Relaxed structures: Pmn21 Cu3AsS4(010) on Fdd2 Sr3P4(010)

2 cells of Cu3AsS4(010) on 2 of Sr3P4(010), with [001] along [001]; the film is strained by −2.7% and −4.4% in the plane and +3.4% along its normal. The learned potential PET-MAD placed the film on the substrate, for up to three pairs of terminations. DFT then relaxed up to 6 Å on each side of the interface, with the rest of the substrate held and the rest of the film rigid, and the same atoms of each slab alone.

The interface (16 As, 48 Cu, 48 P, 64 S and 36 Sr atoms), relaxed in r2SCAN+rVV10:
212
Lattice="5.837 0 0 0 14.2711 0 0 0 64.8" pbc="T T F"
Sr 5.723 0.204 6.837
P 2.808 1.28 6.815
Sr 2.804 7.339 6.837
P 5.727 8.416 6.815
P 1.488 4.746 8.028
P 4.407 11.881 8.028
P 1.476 2.476 8.127
P 4.395 9.612 8.127
Sr 4.351 3.476 8.315
Sr 1.432 10.611 8.315
P 2.854 5.839 9.465
P 5.773 12.974 9.465
Sr 5.805 7.068 9.575
Sr 2.886 14.204 9.575
Sr 1.475 3.547 11.059
Sr 4.394 10.682 11.059
P 4.332 2.248 11.162
P 1.413 9.384 11.162
Sr 5.815 0 12.495
P 2.909 1.151 12.476
P 5.828 5.984 12.515
Sr 2.897 7.136 12.495
P 5.828 8.287 12.476
P 2.909 13.12 12.515
P 1.404 4.876 13.832
P 4.322 12.012 13.832
Sr 4.386 3.6 13.914
Sr 1.467 10.736 13.914
Sr 2.927 0.033 15.416
Sr 0.008 7.168 15.416
P 5.782 1.308 15.498
P 2.863 8.444 15.498
P 4.368 2.417 16.815
Sr 1.438 3.568 16.834
P 1.45 9.552 16.815
Sr 4.356 10.703 16.834
P 4.368 4.719 16.854
P 1.45 11.854 16.854
P 5.782 5.827 18.171
P 2.863 12.963 18.171
Sr 2.927 7.103 18.253
Sr 0.008 14.238 18.253
P 1.404 2.259 19.837
Sr 4.386 3.535 19.755
P 4.322 9.395 19.837
Sr 1.467 10.671 19.755
Sr 2.897 0 21.173
P 5.828 1.151 21.154
P 2.909 5.984 21.193
Sr 5.815 7.136 21.173
P 2.909 8.287 21.154
P 5.828 13.12 21.193
P 4.322 4.876 22.51
P 1.404 12.012 22.51
Sr 1.467 3.6 22.591
Sr 4.386 10.736 22.591
Sr 0.008 0.033 24.094
Sr 2.927 7.168 24.094
P 2.863 1.308 24.176
P 5.782 8.444 24.176
P 1.45 2.417 25.493
Sr 4.356 3.568 25.512
P 1.45 4.719 25.532
P 4.368 9.552 25.493
Sr 1.438 10.703 25.512
P 4.368 11.854 25.532
P 5.792 12.955 26.84
P 2.83 5.819 26.854
Sr 2.918 14.219 26.904
Sr 0.069 7.23 27.051
P 4.384 2.243 28.307
Sr 1.457 3.438 28.327
Sr 4.334 10.796 28.541
P 1.44 9.553 28.793
P 2.99 1.254 29.734
Sr 0.02 0.089 29.863
P 5.398 6.53 29.899
P 2.951 13.304 29.934
P 5.792 8.693 30.181
P 1.203 5.33 30.597
Sr 4.281 3.868 30.938
Sr 2.807 7.808 31.153
P 4.291 12.203 31.309
Sr 1.32 11.245 31.576
S 0.569 2.094 31.823
S 1.208 5.513 32.729
Cu 1.828 3.327 33.129
Cu 5.001 1.691 33.403
Cu 4.862 13.009 33.377
S 3.859 3.594 33.8
Cu 5.027 5.452 33.751
S 1.635 9.177 33.754
S 1.309 13.043 33.852
Cu 5.345 9.293 34.378
As 1.94 0.757 34.716
S 4.388 7.332 34.734
S 4.358 11.203 34.845
S 4.176 0.335 34.875
Cu 2.108 11.15 34.858
As 2.086 7.212 34.958
As 5.014 4.15 36.834
S 1.41 0.577 36.913
S 1.424 4.139 36.903
Cu 5.144 7.615 36.895
Cu 5.023 0.611 36.953
S 1.464 11.277 37.019
As 5.074 11.264 37.014
S 1.534 7.745 37.052
Cu 2.194 2.373 38.016
Cu 2.225 5.859 38.06
S 4.477 9.421 38.143
Cu 2.277 9.546 38.113
Cu 2.193 13.098 38.058
S 4.419 2.404 38.186
S 4.452 5.881 38.196
S 4.409 13.059 38.181
S 1.504 2.352 40.219
S 1.506 5.905 40.224
S 1.504 9.487 40.219
S 1.506 13.041 40.224
Cu 5.127 2.384 40.319
Cu 5.125 5.872 40.318
Cu 5.127 9.519 40.319
Cu 5.125 13.008 40.318
As 2.175 0.562 41.367
S 4.37 0.561 41.382
As 2.175 7.697 41.367
S 4.37 7.696 41.382
Cu 2.141 4.126 41.462
S 4.363 4.128 41.523
Cu 2.141 11.261 41.462
S 4.363 11.264 41.523
S 1.448 0.558 43.471
Cu 5.063 0.559 43.533
S 1.448 7.693 43.471
Cu 5.063 7.694 43.533
S 1.45 4.128 43.611
As 5.091 4.129 43.629
S 1.45 11.263 43.611
As 5.091 11.265 43.629
Cu 2.207 2.307 44.676
Cu 2.208 5.945 44.68
Cu 2.207 9.443 44.676
Cu 2.208 13.081 44.68
S 4.424 2.337 44.772
S 4.423 5.92 44.775
S 4.424 9.472 44.772
S 4.423 13.056 44.775
S 1.504 2.352 46.821
S 1.506 5.905 46.826
S 1.504 9.487 46.821
S 1.506 13.041 46.826
Cu 5.127 2.384 46.92
Cu 5.125 5.872 46.919
Cu 5.127 9.519 46.92
Cu 5.125 13.008 46.919
As 2.175 0.562 47.968
S 4.37 0.561 47.984
As 2.175 7.697 47.968
S 4.37 7.696 47.984
Cu 2.141 4.126 48.064
S 4.363 4.128 48.125
Cu 2.141 11.261 48.064
S 4.363 11.264 48.125
S 1.448 0.558 50.073
Cu 5.063 0.559 50.135
S 1.448 7.693 50.073
Cu 5.063 7.694 50.135
S 1.45 4.128 50.213
As 5.091 4.129 50.231
S 1.45 11.263 50.213
As 5.091 11.265 50.231
Cu 2.207 2.307 51.277
Cu 2.208 5.945 51.282
Cu 2.207 9.443 51.277
Cu 2.208 13.081 51.282
S 4.424 2.337 51.374
S 4.423 5.92 51.377
S 4.424 9.472 51.374
S 4.423 13.056 51.377
S 1.495 2.4 53.403
S 1.497 5.853 53.406
S 1.495 9.536 53.403
S 1.497 12.989 53.406
Cu 5.11 2.412 53.531
Cu 5.112 5.85 53.528
Cu 5.11 9.548 53.531
Cu 5.112 12.985 53.528
As 2.159 0.559 54.433
As 2.159 7.695 54.433
S 4.357 0.56 54.552
S 4.357 7.696 54.552
Cu 2.157 4.123 54.76
S 4.394 4.132 54.795
Cu 2.157 11.258 54.76
S 4.394 11.268 54.795
S 1.29 0.561 56.484
S 1.29 7.696 56.484
Cu 4.833 0.559 56.789
Cu 4.833 7.695 56.789
As 5.15 4.124 56.929
As 5.15 11.26 56.929
S 1.52 4.124 56.955
S 1.52 11.26 56.955
Cu 2.537 2.175 57.256
Cu 2.534 6.075 57.252
Cu 2.537 9.311 57.256
Cu 2.534 13.211 57.252
S 4.515 2.372 58.12
S 4.514 5.879 58.115
S 4.515 9.508 58.12
S 4.514 13.014 58.115

The strained slab of Pmn21 Cu3AsS4(010) alone (16 As, 48 Cu and 64 S atoms), relaxed in r2SCAN+rVV10:
128
Lattice="5.837 0 0 0 14.2711 0 0 0 38.4" pbc="T T F"
S 1.582 2.29 6.893
S 1.582 5.886 6.892
S 1.582 9.426 6.894
S 1.583 13.021 6.893
Cu 5.42 2.441 7.722
Cu 5.422 5.73 7.722
Cu 5.42 9.573 7.722
Cu 5.422 12.868 7.723
As 2.187 0.52 8.071
S 4.392 0.519 8.06
As 2.186 7.655 8.072
S 4.392 7.652 8.061
Cu 1.913 4.088 8.204
Cu 1.916 11.224 8.205
S 4.197 4.086 8.495
S 4.2 11.222 8.494
S 1.462 0.516 10.209
Cu 5.068 0.518 10.228
S 1.461 7.652 10.209
Cu 5.068 7.654 10.228
S 1.439 4.085 10.441
S 1.44 11.221 10.441
As 5.071 4.085 10.543
As 5.072 11.221 10.543
Cu 2.193 2.242 11.469
Cu 2.193 5.927 11.472
Cu 2.193 9.377 11.469
Cu 2.193 13.062 11.473
S 4.414 2.244 11.588
S 4.414 5.927 11.588
S 4.414 9.379 11.588
S 4.415 13.063 11.588
S 1.498 2.306 13.62
S 1.5 5.859 13.625
S 1.498 9.442 13.62
S 1.5 12.995 13.625
Cu 5.122 2.338 13.72
Cu 5.119 5.826 13.719
Cu 5.122 9.474 13.72
Cu 5.119 12.962 13.719
As 2.169 0.516 14.768
S 4.364 0.515 14.784
As 2.169 7.652 14.768
S 4.364 7.651 14.784
Cu 2.136 4.08 14.863
S 4.357 4.082 14.925
Cu 2.136 11.215 14.863
S 4.357 11.218 14.925
S 1.443 0.512 16.872
Cu 5.057 0.513 16.934
S 1.443 7.647 16.872
Cu 5.057 7.649 16.934
S 1.444 4.082 17.012
As 5.086 4.083 17.03
S 1.444 11.217 17.012
As 5.086 11.219 17.03
Cu 2.202 2.261 18.077
Cu 2.202 5.899 18.081
Cu 2.202 9.397 18.077
Cu 2.202 13.035 18.081
S 4.418 2.291 18.173
S 4.417 5.874 18.177
S 4.418 9.426 18.173
S 4.417 13.01 18.177
S 1.498 2.306 20.222
S 1.5 5.859 20.227
S 1.498 9.442 20.222
S 1.5 12.995 20.227
Cu 5.122 2.338 20.322
Cu 5.119 5.826 20.321
Cu 5.122 9.474 20.322
Cu 5.119 12.962 20.321
As 2.169 0.516 21.37
S 4.364 0.515 21.385
As 2.169 7.652 21.37
S 4.364 7.651 21.385
Cu 2.136 4.08 21.465
S 4.357 4.082 21.526
Cu 2.136 11.215 21.465
S 4.357 11.218 21.526
S 1.443 0.512 23.474
Cu 5.057 0.513 23.536
S 1.443 7.647 23.474
Cu 5.057 7.649 23.536
S 1.444 4.082 23.614
As 5.086 4.083 23.632
S 1.444 11.217 23.614
As 5.086 11.219 23.632
Cu 2.202 2.261 24.679
Cu 2.202 5.899 24.683
Cu 2.202 9.397 24.679
Cu 2.202 13.035 24.683
S 4.418 2.291 24.775
S 4.417 5.874 24.778
S 4.418 9.426 24.775
S 4.417 13.01 24.778
S 1.489 2.354 26.804
S 1.492 5.807 26.807
S 1.489 9.49 26.804
S 1.492 12.943 26.807
Cu 5.104 2.367 26.932
Cu 5.106 5.804 26.93
Cu 5.104 9.502 26.932
Cu 5.106 12.94 26.93
As 2.153 0.513 27.834
As 2.153 7.649 27.834
S 4.351 0.514 27.954
S 4.351 7.65 27.954
Cu 2.151 4.077 28.161
S 4.388 4.087 28.197
Cu 2.151 11.213 28.161
S 4.388 11.222 28.197
S 1.284 0.515 29.886
S 1.284 7.65 29.886
Cu 4.827 0.514 30.191
Cu 4.827 7.649 30.191
As 5.144 4.078 30.331
As 5.144 11.214 30.331
S 1.514 4.078 30.356
S 1.514 11.214 30.356
Cu 2.531 2.13 30.657
Cu 2.528 6.029 30.653
Cu 2.531 9.265 30.657
Cu 2.528 13.165 30.653
S 4.51 2.326 31.521
S 4.508 5.833 31.517
S 4.51 9.462 31.521
S 4.508 12.969 31.517
